Relaxed structures: Mo(110) on Y2Si2O7(110) (thortveitite structure)

The metal film is strained to fit the substrate, and the learned potential PET-MAD placed it. DFT then relaxed the substrate's upper half and the film's two nearest planes, with the rest of the film rigid.

The substrate's slab alone (42 O, 12 Si and 12 Y atoms), relaxed in r2SCAN+rVV10:
66
Lattice="-5.4163 5.6046 0 -8.7345 -5.6046 0 0 0 29.3964" pbc="T T F"
O -8.467 -4.874 5.5
O -9.166 0.73 5.5
O -4.449 0.73 5.5
O -11.657 -2.577 5.726
O -6.94 -2.577 5.726
O -7.64 3.027 5.726
Y -10.685 -0.68 6.073
Y -5.968 -0.68 6.073
Y -1.251 -0.68 6.073
Si -7.618 -3.858 6.428
Si -8.317 1.747 6.428
Si -3.6 1.747 6.428
O -11.913 0.748 7.148
O -7.196 0.748 7.148
O -2.479 0.748 7.148
O -8.536 -3.304 7.691
O -9.236 2.3 7.691
O -4.519 2.3 7.691
O -10.031 -1.093 8.093
O -5.314 -1.093 8.093
O -6.013 4.511 8.093
Si -9.162 -2.289 8.805
Si -4.444 -2.289 8.805
Si -5.144 3.315 8.805
Y -11.519 0.303 9.303
Y -6.802 0.303 9.303
Y -2.085 0.303 9.303
O -10.11 -3.239 9.723
O -5.394 -3.239 9.723
O -7.989 -1.587 9.692
O -3.272 -1.587 9.692
O -6.093 2.366 9.723
O -3.971 4.018 9.692
O -7.539 -4.576 10.86
O -8.239 1.028 10.86
O -3.522 1.028 10.86
O -10.401 -0.562 11.071
O -5.684 -0.562 11.071
O -0.967 -0.562 11.071
Y -11.548 -2.506 11.366
Y -6.831 -2.506 11.366
Y -7.531 3.099 11.366
Si -13.88 0.13 11.861
Si -9.163 0.13 11.861
Si -4.446 0.13 11.861
O -13.004 -1.055 12.581
O -8.287 -1.055 12.581
O -3.57 -1.055 12.581
O -9.002 -4.381 12.953
O -9.701 1.224 12.953
O -4.984 1.224 12.953
O -11.091 -2.905 13.512
O -6.374 -2.905 13.512
O -7.074 2.7 13.512
Si -9.942 -3.876 14.223
Si -10.641 1.729 14.223
Si -5.924 1.729 14.223
Y -12.301 -1.456 14.583
Y -7.584 -1.456 14.583
Y -2.867 -1.456 14.583
O -11.289 0.424 14.91
O -6.572 0.424 14.91
O -1.855 0.424 14.91
O -9.115 -2.854 15.164
O -9.815 2.751 15.164
O -5.098 2.751 15.164

The strained film alone (44 Mo atoms), relaxed in r2SCAN+rVV10:
44
Lattice="-5.4163 5.6046 0 -8.7345 -5.6046 0 0 0 29.3964" pbc="T T F"
Mo -8.467 -4.709 17.457
Mo -6.577 -2.671 17.457
Mo -9.643 -2.162 17.457
Mo -4.688 -0.633 17.457
Mo -7.753 -0.124 17.457
Mo -10.818 0.386 17.457
Mo -2.798 1.405 17.457
Mo -5.863 1.915 17.457
Mo -8.928 2.424 17.457
Mo -3.973 3.953 17.457
Mo -7.039 4.462 17.457
Mo -5.045 -2.926 19.532
Mo -8.11 -2.416 19.532
Mo -11.175 -1.907 19.532
Mo -3.155 -0.888 19.532
Mo -6.22 -0.378 19.532
Mo -9.286 0.131 19.532
Mo -12.351 0.641 19.532
Mo -1.265 1.15 19.532
Mo -4.331 1.66 19.532
Mo -7.396 2.169 19.532
Mo -5.506 4.207 19.532
Mo -8.467 -4.709 21.733
Mo -6.577 -2.671 21.733
Mo -9.642 -2.161 21.733
Mo -4.687 -0.633 21.733
Mo -7.753 -0.123 21.733
Mo -10.818 0.386 21.733
Mo -2.798 1.405 21.733
Mo -5.863 1.915 21.733
Mo -8.928 2.424 21.733
Mo -3.973 3.953 21.733
Mo -7.038 4.462 21.733
Mo -5.044 -2.926 23.956
Mo -8.11 -2.416 23.956
Mo -11.175 -1.907 23.956
Mo -3.155 -0.888 23.956
Mo -6.22 -0.378 23.956
Mo -9.285 0.131 23.956
Mo -12.35 0.641 23.956
Mo -1.265 1.15 23.956
Mo -4.33 1.66 23.956
Mo -7.395 2.169 23.956
Mo -5.506 4.207 23.956
